Relaxed surfaces of Ca2SbN3 (C2/m)

Miller indices refer to the conventional cell with roughly a = 5.7 Å, b = 9.9 Å, c = 5.9 Å, beta = 108.9°. A slab's termination, or an adsorbate's site, needn't be the most stable one. Unless it was free, the lattice is the bulk crystal's, which may come from another functional.

A (10-1) slab (16 Ca, 24 N and 8 Sb atoms), relaxed in r2SCAN+rVV10:
48
Lattice="6.7347 0 0 0 9.9581 0 0 0 22.4883" pbc="T T F"
Ca 3.397 0 7.534
Ca 6.716 3.372 7.536
Ca 6.716 6.586 7.536
Ca 0.054 0 7.563
N 1.803 1.852 7.594
N 4.685 4.979 7.582
N 1.803 8.106 7.594
N 1.852 4.979 7.748
N 4.954 1.848 7.897
Sb 3.279 3.317 7.89
Sb 3.279 6.641 7.89
N 4.954 8.11 7.897
N 6.472 0 9.93
N 3.582 0 10.033
Ca 1.628 1.606 10.044
Sb 5.023 1.657 10.042
N 3.392 3.204 9.965
N 3.392 6.754 9.965
Sb 5.023 8.301 10.042
Ca 1.628 8.352 10.044
Ca 1.542 4.979 10.104
Ca 4.998 4.979 10.078
N 6.572 3.18 10.24
N 6.572 6.778 10.24
N 5.048 1.799 12.248
N 5.048 8.159 12.248
Ca 3.342 0 12.384
Ca 6.621 0 12.41
Sb 6.596 3.322 12.447
Ca 3.257 3.373 12.444
Ca 3.257 6.585 12.444
Sb 6.596 6.636 12.447
N 1.493 1.775 12.523
N 1.303 4.979 12.455
N 1.493 8.183 12.523
N 5.148 4.979 12.558
Sb 1.606 1.662 14.598
N 6.666 3.131 14.591
N 6.666 6.827 14.591
Sb 1.606 8.296 14.598
N 3.033 0 14.74
N 0.2 0 14.906
N 3.082 3.127 14.894
Ca 4.831 4.979 14.925
N 3.082 6.831 14.894
Ca 4.903 1.607 14.952
Ca 1.487 4.979 14.954
Ca 4.903 8.351 14.952

A (10-1) slab with O added as an adsorbate (16 Ca, 24 N, 1 O and 8 Sb atoms), relaxed in r2SCAN+rVV10 with the first 24 atoms held:
49
Lattice="6.7347 0 0 0 9.9581 0 0 0 22.4883" pbc="T T F"
Ca 0.054 0 6.313
Ca 3.397 0 6.284
N 1.803 1.852 6.344
Ca 6.716 3.372 6.286
N 4.685 4.979 6.332
Ca 6.716 6.586 6.286
N 1.803 8.106 6.344
N 1.852 4.979 6.498
N 4.954 1.848 6.647
Sb 3.279 3.317 6.64
Sb 3.279 6.641 6.64
N 4.954 8.11 6.647
N 6.472 0 8.68
N 3.392 3.204 8.715
N 3.392 6.754 8.715
N 3.582 0 8.783
Ca 1.628 1.606 8.794
Sb 5.023 1.657 8.792
Ca 4.998 4.979 8.828
Sb 5.023 8.301 8.792
Ca 1.628 8.352 8.794
Ca 1.542 4.979 8.854
N 6.572 3.18 8.99
N 6.572 6.778 8.99
N 5.057 1.807 10.958
N 5.042 8.151 11
Sb 6.59 3.319 11.129
Ca 3.37 9.952 11.138
Ca 6.617 0.01 11.203
Ca 3.264 3.366 11.237
N 1.288 4.962 11.213
Ca 3.242 6.574 11.201
Sb 6.583 6.632 11.208
N 1.498 1.761 11.29
N 5.151 4.96 11.348
N 1.499 8.182 11.279
N 0.048 2.905 13.264
N 6.648 6.846 13.325
Sb 1.741 1.563 13.361
Sb 1.585 8.256 13.359
N 3.127 9.95 13.498
N 3.074 3.119 13.682
Ca 1.346 4.922 13.75
N 3.03 6.824 13.692
Ca 4.897 8.37 13.704
N 0.282 9.925 13.707
Ca 4.641 5.075 13.787
Ca 4.943 1.697 13.953
O 6.238 3.609 14.412

A (10-1) slab with O added as an adsorbate (16 Ca, 24 N, 1 O and 8 Sb atoms), relaxed in r2SCAN+rVV10 with the first 24 atoms held:
49
Lattice="6.7347 0 0 0 9.9581 0 0 0 22.4883" pbc="T T F"
Ca 0.054 0 6.313
Ca 3.397 0 6.284
N 1.803 1.852 6.344
Ca 6.716 3.372 6.286
N 4.685 4.979 6.332
Ca 6.716 6.586 6.286
N 1.803 8.106 6.344
N 1.852 4.979 6.498
N 4.954 1.848 6.647
Sb 3.279 3.317 6.64
Sb 3.279 6.641 6.64
N 4.954 8.11 6.647
N 6.472 0 8.68
N 3.392 3.204 8.715
N 3.392 6.754 8.715
N 3.582 0 8.783
Ca 1.628 1.606 8.794
Sb 5.023 1.657 8.792
Ca 4.998 4.979 8.828
Sb 5.023 8.301 8.792
Ca 1.628 8.352 8.794
Ca 1.542 4.979 8.854
N 6.572 3.18 8.99
N 6.572 6.778 8.99
N 5.047 1.802 10.969
N 5.043 8.151 11.007
Ca 6.592 9.951 11.146
Ca 3.343 0.02 11.16
Sb 6.587 3.325 11.199
Ca 3.271 3.374 11.16
N 1.304 4.971 11.214
Ca 3.256 6.576 11.202
Sb 6.601 6.624 11.195
N 1.489 1.763 11.29
N 5.154 4.979 11.309
N 1.482 8.179 11.279
Sb 1.456 1.557 13.336
N 6.645 3.116 13.346
N 6.689 6.806 13.367
Sb 1.591 8.25 13.351
N 3.032 3.091 13.474
N 2.955 9.957 13.536
N 3.092 6.837 13.627
N 0.105 9.925 13.64
Ca 4.926 5.047 13.722
Ca 4.904 8.37 13.678
Ca 1.573 4.954 13.78
Ca 4.834 1.693 13.917
O 3.568 3.491 14.762

A (10-1) slab with O added as an adsorbate (16 Ca, 24 N, 1 O and 8 Sb atoms), relaxed in r2SCAN+rVV10 with the first 24 atoms held:
49
Lattice="6.7347 0 0 0 9.9581 0 0 0 22.4883" pbc="T T F"
Ca 0.054 0 6.313
Ca 3.397 0 6.284
N 1.803 1.852 6.344
Ca 6.716 3.372 6.286
N 4.685 4.979 6.332
Ca 6.716 6.586 6.286
N 1.803 8.106 6.344
N 1.852 4.979 6.498
N 4.954 1.848 6.647
Sb 3.279 3.317 6.64
Sb 3.279 6.641 6.64
N 4.954 8.11 6.647
N 6.472 0 8.68
N 3.392 3.204 8.715
N 3.392 6.754 8.715
N 3.582 0 8.783
Ca 1.628 1.606 8.794
Sb 5.023 1.657 8.792
Ca 4.998 4.979 8.828
Sb 5.023 8.301 8.792
Ca 1.628 8.352 8.794
Ca 1.542 4.979 8.854
N 6.572 3.18 8.99
N 6.572 6.778 8.99
N 5.047 1.799 10.985
N 5.047 8.158 10.985
Ca 3.342 0 11.142
Ca 6.603 0 11.167
Sb 6.589 3.322 11.197
Ca 3.266 3.377 11.186
N 1.299 4.979 11.206
Ca 3.266 6.581 11.186
Sb 6.589 6.636 11.197
N 1.487 1.774 11.287
N 5.146 4.979 11.307
N 1.487 8.184 11.287
N 6.66 3.135 13.347
N 6.66 6.822 13.346
Sb 1.648 1.736 13.351
Sb 1.648 8.221 13.351
N 2.987 0 13.469
N 3.096 3.172 13.637
N 3.096 6.786 13.638
N 0.147 0 13.686
Ca 1.478 4.979 13.714
Ca 4.834 4.979 13.679
Ca 4.876 1.606 13.791
Ca 4.876 8.352 13.792
O 6.114 0.001 14.855

A (10-1) slab with O added as an adsorbate (16 Ca, 24 N, 1 O and 8 Sb atoms), relaxed in r2SCAN+rVV10 with the first 24 atoms held:
49
Lattice="6.7347 0 0 0 9.9581 0 0 0 22.4883" pbc="T T F"
Ca 0.054 0 6.313
Ca 3.397 0 6.284
N 1.803 1.852 6.344
Ca 6.716 3.372 6.286
N 4.685 4.979 6.332
Ca 6.716 6.586 6.286
N 1.803 8.106 6.344
N 1.852 4.979 6.498
N 4.954 1.848 6.647
Sb 3.279 3.317 6.64
Sb 3.279 6.641 6.64
N 4.954 8.11 6.647
N 6.472 0 8.68
N 3.392 3.204 8.715
N 3.392 6.754 8.715
N 3.582 0 8.783
Ca 1.628 1.606 8.794
Sb 5.023 1.657 8.792
Ca 4.998 4.979 8.828
Sb 5.023 8.301 8.792
Ca 1.628 8.352 8.794
Ca 1.542 4.979 8.854
N 6.572 3.18 8.99
N 6.572 6.778 8.99
N 5.05 1.803 10.98
N 5.05 8.155 10.979
Ca 3.353 -0.001 11.16
Ca 6.611 0 11.179
Sb 6.58 3.325 11.179
Ca 3.259 3.366 11.195
N 1.289 4.979 11.205
Ca 3.26 6.592 11.195
Sb 6.579 6.632 11.179
N 1.495 1.773 11.275
N 5.137 4.979 11.307
N 1.496 8.186 11.276
Sb 1.556 1.735 13.341
N 6.66 3.142 13.335
N 6.66 6.817 13.335
Sb 1.556 8.224 13.341
N 3.121 0.002 13.49
N 3.065 3.142 13.645
N 3.066 6.817 13.646
N 0.268 0 13.652
Ca 1.48 4.98 13.715
Ca 4.817 4.977 13.672
Ca 4.907 1.605 13.832
Ca 4.906 8.354 13.831
O 3.678 0.001 14.815

A (10-1) slab with O added as an adsorbate (16 Ca, 24 N, 1 O and 8 Sb atoms), relaxed in r2SCAN+rVV10 with the first 24 atoms held:
49
Lattice="6.7347 0 0 0 9.9581 0 0 0 22.4883" pbc="T T F"
Ca 0.054 0 6.313
Ca 3.397 0 6.284
N 1.803 1.852 6.344
Ca 6.716 3.372 6.286
N 4.685 4.979 6.332
Ca 6.716 6.586 6.286
N 1.803 8.106 6.344
N 1.852 4.979 6.498
N 4.954 1.848 6.647
Sb 3.279 3.317 6.64
Sb 3.279 6.641 6.64
N 4.954 8.11 6.647
N 6.472 0 8.68
N 3.392 3.204 8.715
N 3.392 6.754 8.715
N 3.582 0 8.783
Ca 1.628 1.606 8.794
Sb 5.023 1.657 8.792
Ca 4.998 4.979 8.828
Sb 5.023 8.301 8.792
Ca 1.628 8.352 8.794
Ca 1.542 4.979 8.854
N 6.572 3.18 8.99
N 6.572 6.778 8.99
N 5.05 1.797 10.974
N 5.047 8.163 11.001
Ca 3.382 9.937 11.137
Ca 6.63 0.003 11.188
Sb 6.574 3.345 11.16
Ca 3.26 3.374 11.245
N 1.296 4.977 11.202
Ca 3.242 6.58 11.177
Sb 6.575 6.624 11.195
N 5.119 5.005 11.275
N 1.505 8.186 11.264
N 1.442 1.813 11.398
N 6.273 3.535 13.262
N 6.659 6.843 13.33
Sb 1.583 8.233 13.337
Sb 1.8 1.515 13.436
N 3.163 9.93 13.497
N 3.096 3.095 13.676
Ca 4.657 5.088 13.718
N 3.036 6.821 13.678
Ca 4.909 8.362 13.72
N 0.312 9.904 13.688
Ca 4.996 1.684 13.791
Ca 1.379 4.911 13.752
O 0.261 2.752 14.291

A (10-1) slab with S added as an adsorbate (16 Ca, 24 N, 1 S and 8 Sb atoms), relaxed in r2SCAN+rVV10 with the first 24 atoms held:
49
Lattice="6.7347 0 0 0 9.9581 0 0 0 22.4883" pbc="T T F"
Ca 0.054 0 6.313
Ca 3.397 0 6.284
N 1.803 1.852 6.344
Ca 6.716 3.372 6.286
N 4.685 4.979 6.332
Ca 6.716 6.586 6.286
N 1.803 8.106 6.344
N 1.852 4.979 6.498
N 4.954 1.848 6.647
Sb 3.279 3.317 6.64
Sb 3.279 6.641 6.64
N 4.954 8.11 6.647
N 6.472 0 8.68
N 3.392 3.204 8.715
N 3.392 6.754 8.715
N 3.582 0 8.783
Ca 1.628 1.606 8.794
Sb 5.023 1.657 8.792
Ca 4.998 4.979 8.828
Sb 5.023 8.301 8.792
Ca 1.628 8.352 8.794
Ca 1.542 4.979 8.854
N 6.572 3.18 8.99
N 6.572 6.778 8.99
N 5.049 1.805 10.98
N 5.043 8.152 11.001
Ca 3.351 0.014 11.145
Ca 6.596 9.951 11.136
Sb 6.594 3.326 11.194
Ca 3.275 3.376 11.21
N 1.309 4.97 11.215
Ca 3.253 6.577 11.197
Sb 6.599 6.628 11.192
N 1.506 1.756 11.266
N 5.156 4.975 11.317
N 1.477 8.18 11.267
Sb 1.49 1.565 13.309
N 6.683 3.103 13.328
Sb 1.586 8.268 13.337
N 6.671 6.822 13.357
N 2.964 0.017 13.511
N 3.037 3.079 13.59
N 3.084 6.858 13.604
N 0.124 9.926 13.623
Ca 4.92 5.082 13.737
Ca 4.891 8.373 13.689
Ca 1.526 4.997 13.793
Ca 4.923 1.629 13.903
S 3.376 3.42 15.315

A (10-1) slab with S added as an adsorbate (16 Ca, 24 N, 1 S and 8 Sb atoms), relaxed in r2SCAN+rVV10 with the first 24 atoms held:
49
Lattice="6.7347 0 0 0 9.9581 0 0 0 22.4883" pbc="T T F"
Ca 0.054 0 6.313
Ca 3.397 0 6.284
N 1.803 1.852 6.344
Ca 6.716 3.372 6.286
N 4.685 4.979 6.332
Ca 6.716 6.586 6.286
N 1.803 8.106 6.344
N 1.852 4.979 6.498
N 4.954 1.848 6.647
Sb 3.279 3.317 6.64
Sb 3.279 6.641 6.64
N 4.954 8.11 6.647
N 6.472 0 8.68
N 3.392 3.204 8.715
N 3.392 6.754 8.715
N 3.582 0 8.783
Ca 1.628 1.606 8.794
Sb 5.023 1.657 8.792
Ca 4.998 4.979 8.828
Sb 5.023 8.301 8.792
Ca 1.628 8.352 8.794
Ca 1.542 4.979 8.854
N 6.572 3.18 8.99
N 6.572 6.778 8.99
N 5.056 1.812 10.985
N 5.04 8.153 10.986
Sb 6.582 3.331 11.13
Ca 3.368 9.948 11.145
Ca 6.611 0 11.2
Ca 3.255 3.365 11.245
N 1.28 4.948 11.215
Ca 3.254 6.574 11.203
Sb 6.589 6.636 11.202
N 1.438 1.801 11.305
N 5.151 4.957 11.327
N 1.51 8.185 11.26
N 6.662 6.836 13.298
Sb 1.602 8.27 13.342
Sb 1.682 1.587 13.374
N 0.023 2.943 13.507
N 3.083 9.93 13.489
N 3.074 3.102 13.621
N 3.066 6.827 13.654
Ca 4.917 8.346 13.737
N 0.257 9.909 13.672
Ca 1.441 4.982 13.779
Ca 4.698 5.038 13.775
Ca 4.855 1.61 13.966
S 6.407 3.476 15.194

A (10-1) slab with S added as an adsorbate (16 Ca, 24 N, 1 S and 8 Sb atoms), relaxed in r2SCAN+rVV10 with the first 24 atoms held:
49
Lattice="6.7347 0 0 0 9.9581 0 0 0 22.4883" pbc="T T F"
Ca 0.054 0 6.313
Ca 3.397 0 6.284
N 1.803 1.852 6.344
Ca 6.716 3.372 6.286
N 4.685 4.979 6.332
Ca 6.716 6.586 6.286
N 1.803 8.106 6.344
N 1.852 4.979 6.498
N 4.954 1.848 6.647
Sb 3.279 3.317 6.64
Sb 3.279 6.641 6.64
N 4.954 8.11 6.647
N 6.472 0 8.68
N 3.392 3.204 8.715
N 3.392 6.754 8.715
N 3.582 0 8.783
Ca 1.628 1.606 8.794
Sb 5.023 1.657 8.792
Ca 4.998 4.979 8.828
Sb 5.023 8.301 8.792
Ca 1.628 8.352 8.794
Ca 1.542 4.979 8.854
N 6.572 3.18 8.99
N 6.572 6.778 8.99
N 5.049 1.8 10.979
N 5.05 8.158 10.979
Ca 3.356 0 11.145
Ca 6.597 0 11.197
Sb 6.588 3.319 11.189
Ca 3.269 3.374 11.185
N 1.296 4.979 11.209
Ca 3.269 6.584 11.185
Sb 6.588 6.639 11.189
N 1.492 1.769 11.272
N 5.147 4.979 11.317
N 1.492 8.189 11.272
Sb 1.632 1.729 13.328
N 6.667 3.115 13.338
N 6.667 6.843 13.339
Sb 1.633 8.229 13.328
N 2.954 0 13.49
N 3.087 3.163 13.628
N 3.088 6.795 13.628
N 0.161 0.001 13.695
Ca 1.474 4.979 13.721
Ca 4.822 4.978 13.682
Ca 4.86 1.616 13.874
Ca 4.862 8.342 13.875
S 6.413 0.002 15.429

A (10-1) slab (16 Ca, 24 N and 8 Sb atoms), relaxed in HSE06+D4 with the first 24 atoms held:
48
Lattice="6.7347 0 0 0 9.9581 0 0 0 22.4883" pbc="T T F"
Ca 0.054 0 6.313
Ca 3.397 0 6.284
N 1.803 1.852 6.344
Ca 6.716 3.372 6.286
N 4.685 4.979 6.332
Ca 6.716 6.586 6.286
N 1.803 8.106 6.344
N 1.852 4.979 6.498
N 4.954 1.848 6.647
Sb 3.279 3.317 6.64
Sb 3.279 6.641 6.64
N 4.954 8.11 6.647
N 6.472 0 8.68
N 3.392 3.204 8.715
N 3.392 6.754 8.715
N 3.582 0 8.783
Ca 1.628 1.606 8.794
Sb 5.023 1.657 8.792
Ca 4.998 4.979 8.828
Sb 5.023 8.301 8.792
Ca 1.628 8.352 8.794
Ca 1.542 4.979 8.854
N 6.572 3.18 8.99
N 6.572 6.778 8.99
N 5.051 1.802 10.964
N 5.051 8.156 10.964
Ca 3.345 0 11.103
Ca 6.619 0 11.128
N 1.483 1.779 11.237
Sb 6.594 3.326 11.165
Ca 3.254 3.368 11.165
N 1.286 4.979 11.178
Ca 3.254 6.59 11.165
Sb 6.594 6.632 11.165
N 1.483 8.179 11.237
N 5.155 4.979 11.282
Sb 1.601 1.653 13.288
N 6.667 3.116 13.289
N 6.667 6.842 13.289
Sb 1.601 8.305 13.288
N 3.021 0 13.433
N 0.222 0 13.61
Ca 4.893 1.609 13.643
N 3.06 3.109 13.605
Ca 1.479 4.979 13.643
Ca 4.826 4.979 13.627
N 3.06 6.849 13.605
Ca 4.893 8.349 13.643

A (10-1) slab with O added as an adsorbate (16 Ca, 24 N, 1 O and 8 Sb atoms), relaxed in HSE06+D4 with the first 24 atoms held:
49
Lattice="6.7347 0 0 0 9.9581 0 0 0 22.4883" pbc="T T F"
Ca 0.054 0 6.313
Ca 3.397 0 6.284
N 1.803 1.852 6.344
Ca 6.716 3.372 6.286
N 4.685 4.979 6.332
Ca 6.716 6.586 6.286
N 1.803 8.106 6.344
N 1.852 4.979 6.498
N 4.954 1.848 6.647
Sb 3.279 3.317 6.64
Sb 3.279 6.641 6.64
N 4.954 8.11 6.647
N 6.472 0 8.68
N 3.392 3.204 8.715
N 3.392 6.754 8.715
N 3.582 0 8.783
Ca 1.628 1.606 8.794
Sb 5.023 1.657 8.792
Ca 4.998 4.979 8.828
Sb 5.023 8.301 8.792
Ca 1.628 8.352 8.794
Ca 1.542 4.979 8.854
N 6.572 3.18 8.99
N 6.572 6.778 8.99
N 5.059 1.813 10.931
N 5.045 8.148 10.965
Sb 6.586 3.322 11.104
Ca 3.374 9.953 11.106
Ca 6.616 0.01 11.166
Ca 3.26 3.363 11.206
N 1.27 4.963 11.187
Ca 3.239 6.58 11.171
Sb 6.58 6.63 11.176
N 1.492 8.177 11.242
N 1.486 1.768 11.255
N 5.158 4.96 11.323
N 0.043 2.899 13.213
Sb 1.729 1.556 13.3
N 6.654 6.866 13.275
Sb 1.583 8.265 13.298
N 3.115 9.951 13.439
N 3.047 3.102 13.64
N 3.017 6.842 13.649
Ca 4.889 8.372 13.643
Ca 1.335 4.926 13.691
Ca 4.624 5.082 13.74
N 0.304 9.925 13.657
Ca 4.926 1.705 13.876
O 6.225 3.61 14.332

A (10-1) slab with S added as an adsorbate (16 Ca, 24 N, 1 S and 8 Sb atoms), relaxed in HSE06+D4 with the first 24 atoms held:
49
Lattice="6.7347 0 0 0 9.9581 0 0 0 22.4883" pbc="T T F"
Ca 0.054 0 6.313
Ca 3.397 0 6.284
N 1.803 1.852 6.344
Ca 6.716 3.372 6.286
N 4.685 4.979 6.332
Ca 6.716 6.586 6.286
N 1.803 8.106 6.344
N 1.852 4.979 6.498
N 4.954 1.848 6.647
Sb 3.279 3.317 6.64
Sb 3.279 6.641 6.64
N 4.954 8.11 6.647
N 6.472 0 8.68
N 3.392 3.204 8.715
N 3.392 6.754 8.715
N 3.582 0 8.783
Ca 1.628 1.606 8.794
Sb 5.023 1.657 8.792
Ca 4.998 4.979 8.828
Sb 5.023 8.301 8.792
Ca 1.628 8.352 8.794
Ca 1.542 4.979 8.854
N 6.572 3.18 8.99
N 6.572 6.778 8.99
N 5.054 1.81 10.95
N 5.046 8.148 10.966
Ca 3.352 0.016 11.114
Ca 6.593 9.95 11.103
N 1.497 1.761 11.228
Sb 6.593 3.329 11.164
Ca 3.274 3.371 11.178
N 1.293 4.972 11.189
Ca 3.251 6.584 11.17
Sb 6.597 6.626 11.161
N 1.465 8.174 11.231
N 5.164 4.975 11.296
Sb 1.488 1.558 13.249
N 6.693 3.086 13.279
N 6.67 6.836 13.305
Sb 1.576 8.28 13.278
N 2.946 0.017 13.456
N 3.008 3.052 13.541
N 3.062 6.881 13.566
Ca 4.881 8.378 13.635
N 0.14 9.922 13.576
Ca 1.524 5 13.728
Ca 4.929 5.099 13.694
Ca 4.919 1.635 13.832
S 3.376 3.417 15.24
